Relaxed crystal structures

Sr3As2O (P4/mbm), relaxed in r2SCAN+rVV10:
{"group": "P4/mbm", "cell": {"a": 7.716, "c": 4.812}, "sites": [["Sr", "2a", 0, 0, 0], ["Sr", "4h", 0.1834, 0.6834, 0.5], ["As", "4g", 0.3876, 0.8876, 0], ["O", "2b", 0, 0, 0.5]]}

Sr2NiO3 (Immm), relaxed in r2SCAN+rVV10:
{"group": "Immm", "cell": {"a": 3.776, "b": 3.561, "c": 12.439}, "sites": [["Sr", "4i", 0, 0, 0.3542], ["Ni", "2a", 0, 0, 0], ["O", "4i", 0, 0, 0.153], ["O", "2b", 0.5, 0, 0]]}

Sr3SnO (P63/mmc), relaxed in r2SCAN+rVV10:
{"group": "P6_3/mmc", "cell": {"a": 7.253, "c": 6.047}, "sites": [["Sr", "6h", 0.1614, 0.3228, 0.25], ["Sn", "2d", "1/3", "2/3", 0.75], ["O", "2a", 0, 0, 0]]}

Sr3GeO (P63/mmc), relaxed in r2SCAN+rVV10:
{"group": "P6_3/mmc", "cell": {"a": 7.059, "c": 5.91}, "sites": [["Sr", "6h", 0.1649, 0.3298, 0.25], ["Ge", "2d", "1/3", "2/3", 0.75], ["O", "2a", 0, 0, 0]]}

Sr3SnO (P63/mmc), relaxed in r2SCAN:
{"group": "P6_3/mmc", "cell": {"a": 7.287, "c": 6.078}, "sites": [["Sr", "6h", 0.1609, 0.3218, 0.25], ["Sn", "2d", "1/3", "2/3", 0.75], ["O", "2a", 0, 0, 0]]}

Sr3SnO (P63/mmc), relaxed in r2SCAN+rVV10:
{"group": "P6_3/mmc", "cell": {"a": 7.259, "c": 11.935}, "sites": [["Sn", "2a", 0, 0, 0], ["Sn", "2c", "1/3", "2/3", 0.25], ["O", "4f", "1/3", "2/3", 0.6197], ["Sr", "6g", 0.5, 0, 0], ["Sr", "6h", 0.1718, 0.3436, 0.75]]}
